Relaxed point defects in SiC (P3m1)

Each is one defect in a periodic cell, named by the atoms that it adds and removes. Nearby atoms may have rearranged, and its site needn't be the most stable one. Unless it was free, the lattice is the bulk crystal's, which may come from another functional.

One interstitial Zn atom (C190Si190Zn, charge +1, atomic moments summing to 0.2 μB), relaxed in r2SCAN:
381
Lattice="-10.7732 -7.997 0 1.539 -13.3283 0 -4.6171 2.6657 25.182" pbc="T T T"
Si -7.697 -18.657 0.003
Si -9.236 -15.991 0.002
Si -6.159 -15.991 0.002
Si -3.081 -15.989 0.002
Si -7.699 -13.327 0.002
Si -4.621 -13.326 0.002
Si -1.541 -13.326 0.002
Si 1.537 -13.326 0.002
Si -9.238 -10.66 0.002
Si -6.161 -10.661 0.003
Si -3.081 -10.661 0.002
Si -0.001 -10.661 0.002
Si -7.699 -7.994 0.004
Si -4.621 -7.993 0.003
Si -1.541 -7.993 0.002
Si -6.159 -5.326 0.004
Si -3.08 -5.326 0.003
Si -0.002 -5.327 0.002
Si -1.541 -2.661 0.002
C -7.696 -18.656 1.888
C -9.235 -15.991 1.888
C -6.157 -15.991 1.888
C -3.079 -15.99 1.887
C -7.697 -13.325 1.887
C -4.619 -13.325 1.888
C -1.54 -13.325 1.887
C -9.236 -10.659 1.888
C -6.158 -10.659 1.888
C -3.079 -10.659 1.887
C -0.001 -10.66 1.888
C -10.774 -7.994 1.888
C -7.697 -7.993 1.889
C -4.618 -7.993 1.888
C -1.54 -7.993 1.888
C -6.157 -5.327 1.889
C -3.079 -5.327 1.888
C -0.001 -5.327 1.887
C -1.54 -2.662 1.887
Si -9.235 -19.545 2.518
Si -7.696 -16.879 2.517
Si -4.618 -16.878 2.517
Si -9.235 -14.214 2.516
Si -6.157 -14.213 2.517
Si -3.079 -14.213 2.516
Si -10.774 -11.547 2.517
Si -7.697 -11.548 2.517
Si -4.618 -11.548 2.516
Si -1.54 -11.548 2.516
Si -9.235 -8.882 2.518
Si -6.157 -8.882 2.517
Si -3.079 -8.882 2.517
Si 0 -8.882 2.516
Si -7.696 -6.216 2.518
Si -4.617 -6.215 2.517
Si -1.539 -6.216 2.516
Si -3.079 -3.549 2.517
Si -1.54 -0.885 2.517
C -9.233 -19.545 4.411
C -7.694 -16.879 4.41
C -9.233 -14.213 4.409
C -6.155 -14.212 4.41
C -3.078 -14.213 4.409
C -10.772 -11.547 4.41
C -7.694 -11.547 4.41
C -4.616 -11.547 4.409
C -1.538 -11.547 4.409
C -9.233 -8.881 4.411
C -6.155 -8.881 4.411
C -3.076 -8.882 4.41
C 0.002 -8.882 4.409
C -7.694 -6.216 4.411
C -4.616 -6.216 4.411
C -1.538 -6.216 4.409
C -3.077 -3.55 4.41
C -6.155 -3.55 4.41
C -1.538 -0.885 4.41
Si -7.694 -18.656 5.031
Si -9.233 -15.99 5.03
Si -6.155 -15.989 5.031
Si -10.772 -13.325 5.03
Si -7.694 -13.324 5.031
Si -4.616 -13.324 5.03
Si -1.539 -13.325 5.031
Si -9.234 -10.659 5.031
Si -6.155 -10.659 5.031
Si -3.077 -10.659 5.031
Si 0.001 -10.659 5.031
Si -10.773 -7.994 5.032
Si -7.694 -7.994 5.031
Si -4.615 -7.994 5.031
Si -1.537 -7.993 5.03
Si -6.155 -5.327 5.031
Si -3.076 -5.328 5.031
Si -4.616 -2.661 5.03
Si -1.538 -2.662 5.031
C -9.233 -15.991 6.919
C -6.155 -15.991 6.92
C -10.772 -13.326 6.919
C -7.694 -13.325 6.919
C -4.616 -13.325 6.919
C -1.538 -13.326 6.919
C -9.233 -10.66 6.92
C -6.155 -10.66 6.919
C -3.077 -10.66 6.919
C 0.001 -10.66 6.919
C -10.773 -7.995 6.921
C -7.694 -7.995 6.921
C -4.615 -7.995 6.92
C -1.538 -7.995 6.919
C -9.233 -5.329 6.921
C -6.155 -5.328 6.92
C -3.077 -5.329 6.919
C -4.616 -2.663 6.919
C -1.538 -2.663 6.919
Si -9.235 -17.768 7.546
Si -10.773 -15.102 7.546
Si -7.695 -15.102 7.546
Si -4.615 -15.102 7.546
Si -9.233 -12.438 7.547
Si -6.155 -12.438 7.547
Si -3.077 -12.437 7.548
Si -0.001 -12.437 7.547
Si -10.773 -9.773 7.547
Si -7.694 -9.773 7.546
Si -4.616 -9.773 7.547
Si -1.539 -9.771 7.547
Si -9.234 -7.106 7.546
Si -6.154 -7.106 7.545
Si -3.076 -7.106 7.547
Si -7.694 -4.439 7.545
Si -4.615 -4.439 7.546
Si -1.537 -4.44 7.547
Si -3.077 -1.774 7.547
C -9.236 -17.769 9.442
C -10.774 -15.103 9.442
C -7.695 -15.104 9.443
C -4.615 -15.104 9.442
C -9.233 -12.44 9.443
C -6.155 -12.441 9.443
C -3.078 -12.438 9.444
C -10.772 -9.773 9.443
C -7.695 -9.775 9.442
C -4.617 -9.773 9.442
C -1.541 -9.771 9.443
C -12.312 -7.106 9.443
C -9.234 -7.107 9.443
C -6.155 -7.107 9.443
C -3.077 -7.106 9.443
C -7.694 -4.441 9.443
C -4.614 -4.44 9.442
C -1.537 -4.44 9.442
C -3.075 -1.774 9.443
Si -10.776 -18.656 10.061
Si -9.236 -15.99 10.06
Si -6.155 -15.989 10.058
Si -10.772 -13.327 10.065
Si -7.694 -13.327 10.065
Si -4.615 -13.327 10.065
Si -9.234 -10.665 10.061
Si -6.155 -10.665 10.061
Si -3.078 -10.661 10.065
Si -10.775 -7.996 10.059
Si -7.694 -7.999 10.055
Si -4.614 -7.997 10.058
Si -1.538 -7.995 10.064
Si -9.236 -5.328 10.055
Si -6.152 -5.327 10.055
Si -3.073 -5.328 10.061
Si -4.613 -2.661 10.061
Si -1.538 -2.664 10.065
Si -3.078 0.003 10.065
C -6.154 -15.986 11.95
C -4.61 -7.996 11.95
C -10.775 -18.655 11.952
C -9.235 -15.988 11.951
C -10.77 -13.326 11.956
C -7.693 -13.326 11.957
C -4.615 -13.326 11.957
C -12.309 -10.66 11.957
C -9.233 -10.666 11.952
C -6.153 -10.666 11.951
C -3.076 -10.66 11.957
C -10.774 -7.997 11.95
C -7.692 -8.001 11.953
C -1.536 -7.994 11.956
C -9.236 -5.326 11.953
C -6.148 -5.325 11.953
C -3.07 -5.327 11.952
C -4.61 -2.659 11.951
C -3.075 0.003 11.957
Si -7.691 -6.218 12.536
Si -10.772 -16.878 12.586
Si -7.695 -16.865 12.566
Si -9.232 -14.212 12.588
Si -6.153 -14.209 12.588
Si -10.773 -11.552 12.588
Si -7.693 -11.552 12.586
Si -4.612 -11.551 12.587
Si -1.539 -11.549 12.587
Si -12.314 -8.885 12.588
Si -9.242 -8.894 12.565
Si -6.141 -8.894 12.565
Si -3.071 -8.885 12.587
Si -10.785 -6.221 12.565
Si -4.599 -6.221 12.565
Si -1.532 -6.218 12.588
Si -3.073 -3.55 12.586
Si -6.149 -3.536 12.565
Si -4.613 -0.882 12.587
C -7.687 -6.217 14.422
C -10.768 -16.879 14.484
C -12.3 -14.217 14.484
C -9.231 -14.207 14.485
C -6.151 -14.21 14.485
C -10.774 -11.555 14.484
C -4.608 -11.553 14.483
C -7.691 -11.55 14.484
C -1.54 -11.549 14.483
C -12.309 -8.884 14.486
C -9.256 -8.909 14.466
C -6.123 -8.909 14.466
C -3.07 -8.884 14.484
C -10.803 -6.227 14.467
C -4.577 -6.227 14.466
C -3.072 -3.551 14.484
C -9.237 -3.515 14.467
C -6.142 -3.514 14.466
C -4.608 -0.879 14.483
Si -7.69 -8.132 15.013
Si -9.345 -5.26 15.013
Si -6.035 -5.26 15.015
Si -10.795 -18.652 15.115
Si -12.306 -15.991 15.115
Si -9.246 -15.971 15.116
Si -10.769 -13.326 15.116
Si -7.692 -13.325 15.115
Si -4.609 -13.325 15.114
Si -12.307 -10.662 15.115
Si -9.24 -10.686 15.115
Si -6.144 -10.686 15.115
Si -3.075 -10.662 15.114
Si -10.782 -8.002 15.111
Si -4.599 -8.001 15.11
Si -3.048 -5.325 15.115
Si -7.69 -2.646 15.111
Si -4.595 -2.643 15.114
Si -3.074 0.006 15.115
Zn -7.695 -6.223 16.379
C -12.302 -15.994 17.001
C -9.232 -15.986 17.003
C -10.771 -13.328 17.003
C -7.694 -13.319 17.002
C -4.611 -13.319 17
C -12.316 -10.668 17.002
C -9.24 -10.669 17.002
C -6.15 -10.666 17.002
C -3.071 -10.666 17
C -7.694 -8.062 17.024
C -10.808 -8.017 17
C -4.578 -8.017 16.999
C -12.317 -5.331 17.002
C -9.284 -5.297 17.027
C -6.101 -5.295 17.022
C -3.069 -5.332 17.002
C -4.612 -2.655 17.001
C -7.691 -2.62 17
C -3.082 0.001 17.001
Si -12.316 -17.768 17.636
Si -10.774 -15.099 17.636
Si -7.707 -15.082 17.638
Si -12.306 -12.44 17.636
Si -9.237 -12.444 17.636
Si -6.152 -12.443 17.636
Si -3.076 -12.437 17.635
Si -10.785 -9.797 17.638
Si -4.604 -9.796 17.638
Si -12.337 -7.105 17.638
Si -3.05 -7.106 17.637
Si -6.139 -1.752 17.638
Si -3.073 -1.771 17.636
Si -7.697 -9.827 17.652
Si -9.355 -7.18 17.733
Si -6.036 -7.178 17.729
Si -10.816 -4.417 17.654
Si -4.571 -4.414 17.65
Si -7.694 -4.3 17.73
C -12.314 -17.77 19.521
C -10.774 -15.104 19.521
C -7.697 -15.1 19.522
C -12.314 -12.44 19.52
C -9.237 -12.439 19.521
C -6.156 -12.438 19.52
C -13.853 -9.772 19.521
C -10.778 -9.776 19.521
C -7.697 -9.778 19.529
C -4.618 -9.774 19.521
C -12.316 -7.107 19.522
C -3.078 -7.108 19.521
C -10.778 -4.439 19.53
C -4.616 -4.44 19.528
C -6.156 -1.773 19.522
C -4.618 0.891 19.519
C -9.246 -7.114 19.562
C -6.15 -7.112 19.559
C -7.697 -4.43 19.56
Si -10.783 -16.876 20.159
Si -12.312 -14.215 20.154
Si -9.24 -14.212 20.155
Si -10.778 -11.554 20.154
Si -7.698 -11.559 20.157
Si -4.617 -11.553 20.154
Si -12.319 -8.885 20.156
Si -9.242 -8.905 20.173
Si -6.156 -8.904 20.173
Si -3.079 -8.886 20.155
Si -13.858 -6.218 20.156
Si -10.795 -6.212 20.174
Si -7.699 -6.218 20.17
Si -4.601 -6.213 20.172
Si -9.251 -3.538 20.173
Si -6.144 -3.539 20.172
Si -3.073 -3.549 20.157
Si -7.697 -0.883 20.155
Si -4.617 -0.883 20.155
C -10.78 -16.879 22.048
C -12.317 -14.215 22.045
C -9.24 -14.213 22.046
C -13.856 -11.548 22.047
C -10.78 -11.549 22.045
C -7.701 -11.549 22.047
C -4.622 -11.548 22.045
C -12.318 -8.883 22.047
C -3.084 -8.883 22.046
C -13.858 -6.217 22.046
C -7.701 -0.885 22.046
C -4.623 -0.885 22.046
C -9.241 -8.887 22.055
C -6.163 -8.886 22.055
C -10.783 -6.215 22.056
C -7.702 -6.216 22.051
C -4.62 -6.215 22.054
C -9.244 -3.548 22.055
C -6.16 -3.549 22.054
Si -12.318 -17.769 22.673
Si -10.778 -15.101 22.673
Si -12.317 -12.438 22.671
Si -9.241 -12.437 22.672
Si -6.16 -12.436 22.672
Si -13.857 -9.771 22.672
Si -10.782 -9.775 22.676
Si -7.701 -9.775 22.679
Si -4.62 -9.773 22.675
Si -12.321 -7.108 22.676
Si -9.242 -7.107 22.678
Si -6.16 -7.106 22.677
Si -3.08 -7.107 22.675
Si -10.782 -4.438 22.68
Si -7.701 -4.437 22.678
Si -4.62 -4.438 22.678
Si -9.24 -1.769 22.676
Si -6.161 -1.77 22.675
Si -4.623 0.891 22.671
C -13.853 -15.103 24.559
C -10.776 -15.102 24.558
C -12.315 -12.438 24.556
C -9.238 -12.437 24.557
C -6.159 -12.437 24.557
C -13.854 -9.771 24.557
C -10.778 -9.773 24.559
C -7.699 -9.773 24.561
C -4.619 -9.772 24.559
C -12.317 -7.106 24.56
C -9.238 -7.106 24.56
C -6.159 -7.106 24.56
C -13.854 -4.44 24.558
C -10.778 -4.439 24.562
C -7.699 -4.438 24.56
C -4.619 -4.439 24.56
C -9.238 -1.772 24.559
C -6.159 -1.773 24.559
C -4.62 0.892 24.557

One interstitial Al atom (AlC90Si90, charge +3), loosely relaxed in r2SCAN:
181
Lattice="9.2341 0 0 4.6171 7.997 0 0 0 25.182" pbc="T T T"
Si 3.07 0.008 0.015
Si 6.149 0.007 0.016
Si 9.226 0.006 0.014
Si 4.609 2.673 0.016
Si 7.688 2.673 0.018
Si 10.765 2.673 0.018
Si 6.147 5.339 0.013
Si 9.227 5.338 0.018
Si 12.305 5.339 0.015
C 3.071 0.011 1.89
C 6.149 0.011 1.891
C 9.227 0.011 1.889
C 4.61 2.677 1.89
C 7.688 2.677 1.892
C 10.766 2.677 1.892
C 6.149 5.343 1.888
C 9.227 5.343 1.892
C 12.305 5.343 1.889
Si 3.073 1.791 2.521
Si 6.151 1.791 2.521
Si 9.229 1.791 2.522
Si 4.612 4.457 2.52
Si 7.689 4.457 2.521
Si 10.768 4.457 2.522
Si 6.151 7.122 2.52
Si 9.229 7.123 2.522
Si 12.307 7.122 2.521
C 3.075 1.795 4.411
C 6.153 1.795 4.411
C 9.231 1.795 4.412
C 4.614 4.46 4.41
C 7.692 4.46 4.411
C 10.769 4.461 4.412
C 6.152 7.126 4.41
C 9.231 7.126 4.412
C 12.309 7.126 4.411
Si 3.071 0.015 5.024
Si 6.15 0.016 5.025
Si 9.228 0.015 5.024
Si 4.611 2.681 5.024
Si 7.689 2.681 5.025
Si 10.767 2.681 5.024
Si 6.15 5.347 5.023
Si 9.227 5.347 5.025
Si 12.307 5.347 5.024
C 3.071 0.015 6.918
C 6.149 0.015 6.919
C 9.228 0.015 6.919
C 4.61 2.681 6.918
C 7.688 2.681 6.919
C 10.767 2.681 6.918
C 6.15 5.347 6.918
C 9.228 5.347 6.919
C 12.306 5.347 6.918
Si 1.531 0.902 7.529
Si 4.608 0.901 7.528
Si 7.687 0.901 7.529
Si 3.07 3.567 7.528
Si 6.147 3.568 7.527
Si 9.226 3.567 7.528
Si 4.609 6.233 7.528
Si 7.687 6.233 7.528
Si 10.765 6.233 7.529
C 1.531 0.9 9.441
C 4.609 0.899 9.437
C 7.687 0.899 9.438
C 3.07 3.565 9.436
C 6.148 3.565 9.437
C 9.225 3.565 9.436
C 4.608 6.231 9.441
C 7.688 6.23 9.441
C 10.765 6.231 9.436
Si 3.074 0.013 10.027
Si 6.151 0.013 10.028
Si 9.229 0.013 10.028
Si 4.612 2.678 10.027
Si 7.689 2.678 10.027
Si 10.768 2.682 10.029
Si 6.152 5.343 10.026
Si 9.233 5.342 10.028
Si 12.305 5.343 10.029
C 6.155 0.015 11.938
C 4.619 2.675 11.937
C 7.691 2.676 11.937
C 10.771 2.682 11.943
C 9.236 5.341 11.942
C 12.308 5.342 11.943
C 3.079 0.013 11.957
C 9.23 0.014 11.957
C 6.156 5.339 11.955
Si 3.08 1.806 12.53
Si 6.158 1.79 12.55
Si 9.234 1.807 12.531
Si 4.607 4.447 12.529
Si 7.71 4.447 12.53
Si 6.157 7.121 12.505
Si 9.25 7.115 12.531
Si 12.301 7.116 12.533
Si 10.775 4.457 12.553
C 3.087 1.823 14.453
C 6.162 1.789 14.473
C 9.238 1.824 14.454
C 4.599 4.436 14.452
C 7.729 4.436 14.454
C 10.781 4.455 14.476
C 6.163 7.122 14.469
C 9.269 7.108 14.454
C 12.292 7.111 14.456
Si 3.204 0.081 14.962
Si 9.118 0.085 14.965
Si 6.161 5.198 14.958
Si 6.16 0.015 15.094
Si 4.627 2.672 15.094
Si 7.692 2.671 15.095
Si 10.778 2.687 15.095
Si 9.249 5.335 15.093
Si 12.308 5.336 15.093
Al 6.162 7.118 16.361
C 3.081 0.005 16.995
C 9.236 0.007 16.995
C 4.615 2.673 16.99
C 7.702 2.675 16.992
C 10.776 2.7 16.994
C 6.162 5.338 16.992
C 9.258 5.321 16.993
C 12.293 5.324 16.993
C 10.776 7.995 16.992
Si 4.644 0.906 17.654
Si 7.667 0.908 17.655
Si 6.155 3.528 17.653
Si 3.081 3.556 17.653
Si 9.233 3.556 17.656
Si 4.498 6.148 17.749
Si 10.772 6.221 17.653
Si 1.535 1.039 17.755
Si 7.823 6.15 17.757
C 4.609 0.886 19.518
C 7.694 0.882 19.519
C 3.074 3.553 19.522
C 6.153 3.559 19.516
C 9.229 3.553 19.525
C 10.77 6.222 19.523
C 1.533 0.899 19.563
C 4.609 6.213 19.557
C 7.699 6.215 19.565
Si 3.082 1.785 20.197
Si 6.149 1.776 20.176
Si 9.213 1.784 20.198
Si 4.607 4.423 20.195
Si 7.691 4.425 20.197
Si 10.767 4.441 20.18
Si 6.147 7.107 20.195
Si 9.244 7.113 20.198
Si 12.296 7.107 20.197
C 6.145 1.774 22.048
C 3.069 1.775 22.059
C 9.219 1.776 22.059
C 4.607 4.435 22.057
C 7.683 4.437 22.059
C 10.76 4.44 22.052
C 6.147 7.106 22.055
C 9.224 7.108 22.06
C 12.298 7.108 22.059
Si 1.529 0.89 22.697
Si 4.61 0.89 22.699
Si 7.683 0.889 22.7
Si 3.067 3.556 22.699
Si 6.147 3.552 22.699
Si 9.225 3.555 22.7
Si 4.608 6.218 22.692
Si 7.687 6.219 22.699
Si 10.764 6.218 22.699
C 1.529 0.893 24.563
C 4.609 0.893 24.565
C 7.685 0.894 24.565
C 3.068 3.558 24.565
C 6.147 3.557 24.564
C 9.225 3.559 24.566
C 4.607 6.224 24.559
C 7.686 6.224 24.565
C 10.764 6.223 24.565

One interstitial Al atom (AlC90Si90, charge +1), relaxed in r2SCAN:
181
Lattice="9.2341 0 0 4.6171 7.997 0 0 0 25.182" pbc="T T T"
Si 1.537 2.651 0.01
Si 4.615 2.651 0.009
Si 7.694 2.651 0.012
Si 3.076 5.317 0.01
Si 6.154 5.317 0.012
Si 9.232 5.317 0.012
Si 4.615 7.983 0.012
Si 7.693 7.983 0.01
Si 10.771 7.982 0.011
C 1.54 2.657 1.894
C 4.617 2.657 1.894
C 7.695 2.657 1.895
C 3.078 5.322 1.895
C 6.156 5.323 1.896
C 9.235 5.323 1.895
C 4.618 7.988 1.895
C 7.696 7.988 1.894
C 10.773 7.988 1.895
Si 3.081 1.771 2.522
Si 6.159 1.771 2.522
Si 9.237 1.772 2.522
Si 4.62 4.437 2.522
Si 7.698 4.437 2.522
Si 10.776 4.437 2.522
Si 6.159 7.103 2.522
Si 9.237 7.103 2.522
Si 12.315 7.103 2.522
C 3.083 1.779 4.415
C 6.16 1.779 4.415
C 9.239 1.779 4.415
C 4.622 4.444 4.416
C 7.7 4.444 4.415
C 10.778 4.444 4.416
C 6.161 7.11 4.416
C 9.238 7.11 4.416
C 12.317 7.11 4.416
Si 0.002 0 5.032
Si 3.08 0 5.033
Si 6.158 0 5.032
Si 1.541 2.665 5.033
Si 4.619 2.665 5.032
Si 7.697 2.665 5.031
Si 3.08 5.331 5.032
Si 6.158 5.331 5.032
Si 9.236 5.331 5.032
C 0.004 0.006 6.922
C 3.081 0.006 6.924
C 6.159 0.006 6.922
C 1.543 2.671 6.924
C 4.62 2.671 6.923
C 7.699 2.672 6.922
C 3.081 5.337 6.922
C 6.16 5.337 6.922
C 9.237 5.337 6.922
Si 1.54 0.893 7.545
Si 4.618 0.893 7.544
Si 7.696 0.893 7.542
Si 3.079 3.558 7.544
Si 6.157 3.558 7.543
Si 9.236 3.558 7.543
Si 4.618 6.225 7.542
Si 7.696 6.225 7.543
Si 10.774 6.224 7.541
C 1.54 0.897 9.448
C 4.618 0.897 9.445
C 7.696 0.898 9.44
C 3.079 3.562 9.446
C 6.156 3.562 9.442
C 9.236 3.562 9.444
C 4.619 6.228 9.44
C 7.696 6.23 9.443
C 10.773 6.228 9.439
Si 6.162 0.01 10.049
Si 12.316 5.346 10.049
Si 3.082 0.012 10.056
Si 9.235 0.01 10.052
Si 4.622 2.677 10.053
Si 7.699 2.678 10.051
Si 10.778 2.678 10.056
Si 6.161 5.343 10.05
Si 9.237 5.343 10.051
C 6.165 0.015 11.944
C 9.237 0.016 11.948
C 7.7 2.685 11.944
C 6.163 5.348 11.943
C 9.237 5.348 11.944
C 12.317 5.353 11.943
C 3.084 0.018 11.966
C 4.624 2.684 11.959
C 10.778 2.684 11.965
Si 3.089 1.801 12.559
Si 6.175 1.791 12.56
Si 9.23 1.793 12.563
Si 4.624 4.478 12.559
Si 7.702 4.463 12.575
Si 10.782 4.479 12.561
Si 6.153 7.122 12.562
Si 9.255 7.123 12.562
Si 12.319 7.129 12.579
C 3.097 1.819 14.494
C 6.194 1.791 14.461
C 9.212 1.795 14.463
C 4.628 4.506 14.458
C 7.701 4.469 14.477
C 10.782 4.507 14.463
C 6.141 7.119 14.463
C 9.272 7.121 14.465
C 12.323 7.139 14.482
Si 4.764 2.772 15.016
Si 10.641 2.768 15.022
Si 7.7 7.867 15.019
Si 6.179 0.023 15.113
Si 9.235 0.023 15.118
Si 7.698 2.695 15.123
Si 9.228 5.348 15.116
Si 6.166 5.351 15.121
Si 12.325 5.371 15.111
Al 3.079 1.792 16.391
C 3.083 0.001 17.003
C 9.209 -0.001 17.004
C 4.625 2.684 16.997
C 7.695 2.677 17.008
C 10.761 2.69 17
C 6.152 5.348 17.005
C 9.24 5.346 16.994
C 12.316 5.374 16.998
C 10.806 7.993 16.999
Si 7.697 0.902 17.646
Si 6.177 3.573 17.642
Si 9.213 3.579 17.646
Si 4.621 6.227 17.645
Si 7.702 6.198 17.647
Si 1.42 0.829 17.739
Si 10.761 6.219 17.656
Si 4.726 0.786 17.759
Si 3.038 3.702 17.755
C 7.689 0.876 19.526
C 6.145 3.537 19.52
C 9.231 3.538 19.525
C 4.611 6.206 19.525
C 7.688 6.207 19.525
C 10.771 6.208 19.532
C 1.524 0.868 19.564
C 4.623 0.87 19.575
C 3.074 3.55 19.571
Si 3.075 1.76 20.168
Si 6.161 1.765 20.183
Si 9.21 1.764 20.18
Si 4.62 4.433 20.182
Si 7.684 4.42 20.162
Si 10.757 4.436 20.176
Si 6.144 7.073 20.181
Si 9.232 7.076 20.178
Si 12.304 7.091 20.169
C 3.067 1.747 22.052
C 6.148 1.751 22.062
C 9.223 1.75 22.061
C 4.609 4.415 22.061
C 7.685 4.413 22.051
C 10.759 4.414 22.059
C 6.147 7.076 22.062
C 9.223 7.075 22.06
C 12.303 7.081 22.057
Si 1.532 0.863 22.685
Si 4.609 0.863 22.683
Si 7.689 0.863 22.689
Si 3.07 3.529 22.683
Si 6.151 3.531 22.688
Si 9.225 3.53 22.687
Si 4.609 6.196 22.688
Si 7.688 6.192 22.688
Si 10.767 6.195 22.686
C 1.534 0.871 24.567
C 4.612 0.871 24.565
C 7.69 0.871 24.569
C 3.073 3.536 24.565
C 6.153 3.537 24.568
C 9.229 3.538 24.568
C 4.612 6.203 24.569
C 7.69 6.201 24.569
C 10.769 6.202 24.567

One interstitial Al atom (AlC90Si90, charge -1), relaxed in r2SCAN:
181
Lattice="9.2341 0 0 4.6171 7.997 0 0 0 25.182" pbc="T T T"
Si 7.688 2.655 0.012
Si 6.142 5.332 0.012
Si 9.234 5.332 0.01
Si 12.306 5.351 0.014
Si 10.786 7.984 0.014
Si 13.827 7.985 0.014
Si 4.737 2.736 0.113
Si 10.639 2.74 0.11
Si 7.69 7.845 0.112
C 0.011 0.008 1.898
C 6.165 0.006 1.898
C 4.634 2.676 1.943
C 7.703 2.672 1.899
C 10.775 2.678 1.939
C 3.087 5.337 1.898
C 6.164 5.337 1.9
C 9.241 5.336 1.899
C 7.705 7.994 1.94
Si 3.092 1.786 2.524
Si 6.181 1.779 2.533
Si 9.235 1.78 2.53
Si 4.63 4.465 2.533
Si 7.707 4.451 2.519
Si 10.785 4.466 2.531
Si 6.157 7.11 2.53
Si 9.259 7.11 2.531
Si 12.327 7.118 2.518
C 3.105 1.794 4.423
C 6.186 1.792 4.43
C 9.258 1.793 4.428
C 4.643 4.463 4.43
C 7.721 4.459 4.423
C 10.8 4.464 4.429
C 6.18 7.124 4.428
C 9.264 7.123 4.429
C 12.339 7.125 4.422
Si 0.021 0.013 5.04
Si 3.1 0.013 5.037
Si 6.18 0.012 5.041
Si 1.56 2.68 5.037
Si 4.64 2.679 5.038
Si 7.717 2.68 5.042
Si 3.1 5.347 5.042
Si 6.179 5.345 5.041
Si 9.255 5.345 5.041
C 0.015 0.01 6.933
C 3.094 0.01 6.931
C 6.173 0.01 6.934
C 1.555 2.676 6.931
C 4.633 2.676 6.932
C 7.712 2.676 6.934
C 3.094 5.342 6.934
C 6.173 5.341 6.934
C 9.25 5.341 6.934
Si 1.552 0.896 7.554
Si 4.63 0.896 7.554
Si 7.708 0.896 7.556
Si 3.091 3.562 7.555
Si 6.169 3.562 7.556
Si 9.247 3.562 7.556
Si 4.63 6.228 7.556
Si 7.708 6.227 7.556
Si 10.786 6.227 7.556
C 1.547 0.893 9.451
C 4.624 0.893 9.451
C 7.703 0.893 9.452
C 3.086 3.558 9.451
C 6.163 3.558 9.452
C 9.242 3.559 9.452
C 4.625 6.224 9.452
C 7.703 6.225 9.451
C 10.781 6.224 9.452
Si 0.01 0.007 10.069
Si 3.088 0.007 10.069
Si 6.166 0.007 10.07
Si 1.549 2.672 10.069
Si 4.627 2.672 10.069
Si 7.705 2.672 10.069
Si 3.088 5.338 10.07
Si 6.166 5.338 10.069
Si 9.244 5.338 10.069
C 0.007 0.006 11.956
C 3.084 0.006 11.956
C 6.162 0.006 11.957
C 1.546 2.671 11.956
C 4.623 2.671 11.956
C 7.702 2.671 11.956
C 3.084 5.337 11.957
C 6.162 5.337 11.956
C 9.241 5.337 11.956
Si 3.086 1.784 12.586
Si 6.164 1.785 12.585
Si 9.242 1.785 12.585
Si 10.781 4.45 12.585
Si 4.625 4.45 12.585
Si 7.703 4.45 12.585
Si 6.164 7.116 12.585
Si 9.242 7.116 12.585
Si 12.321 7.116 12.586
C 3.081 1.783 14.477
C 6.16 1.784 14.476
C 9.239 1.784 14.476
C 4.621 4.449 14.476
C 7.699 4.45 14.475
C 10.777 4.449 14.476
C 6.161 7.116 14.476
C 9.237 7.115 14.476
C 12.317 7.115 14.477
Si 3.079 0.004 15.104
Si 6.155 0.003 15.101
Si 9.236 0.004 15.101
Si 4.616 2.668 15.102
Si 7.695 2.67 15.1
Si 10.774 2.67 15.103
Si 6.156 5.335 15.1
Si 9.235 5.335 15.101
Si 12.312 5.334 15.101
C 6.148 -0.001 16.983
C 9.228 0 16.984
C 4.61 2.665 16.985
C 7.687 2.664 16.981
C 10.767 2.664 16.988
C 6.148 5.33 16.982
C 9.228 5.33 16.983
C 12.305 5.33 16.983
C 7.689 7.996 16.989
Si 1.528 0.884 17.612
Si 4.609 0.887 17.608
Si 7.684 0.884 17.609
Si 9.221 3.55 17.607
Si 3.07 3.552 17.608
Si 6.146 3.551 17.608
Si 4.605 6.217 17.608
Si 7.684 6.213 17.607
Si 10.766 6.218 17.604
C 1.52 0.878 19.508
C 4.597 0.881 19.507
C 7.675 0.878 19.492
C 3.058 3.546 19.507
C 6.138 3.547 19.494
C 9.212 3.546 19.492
C 4.595 6.212 19.492
C 7.676 6.206 19.492
C 10.755 6.213 19.489
Si 3.051 1.764 20.127
Si 6.141 1.769 20.122
Si 9.2 1.77 20.123
Si 4.601 4.437 20.122
Si 7.67 4.429 20.139
Si 10.737 4.437 20.122
Si 6.132 7.083 20.123
Si 9.209 7.084 20.122
Si 12.287 7.096 20.137
C 3.027 1.749 22.039
C 6.142 1.765 22.014
C 9.164 1.768 22.011
C 4.598 4.438 22.014
C 7.652 4.417 22.029
C 10.704 4.44 22.01
C 6.113 7.053 22.011
C 9.196 7.051 22.01
C 12.273 7.087 22.028
Si 1.374 0.794 22.588
Si 4.714 0.788 22.589
Si 3.038 3.69 22.588
Si 7.661 0.864 22.682
Si 6.125 3.538 22.678
Si 9.19 3.54 22.674
Si 4.577 6.205 22.681
Si 7.66 6.19 22.674
Si 10.747 6.206 22.681
Al 3.062 1.768 23.947
C 9.19 3.566 24.549
C 7.682 6.177 24.55
C 1.514 0.875 24.557
C 4.615 0.876 24.565
C 7.684 0.884 24.558
C 3.067 3.558 24.564
C 6.175 3.566 24.554
C 4.607 6.213 24.558
C 10.759 6.211 24.554
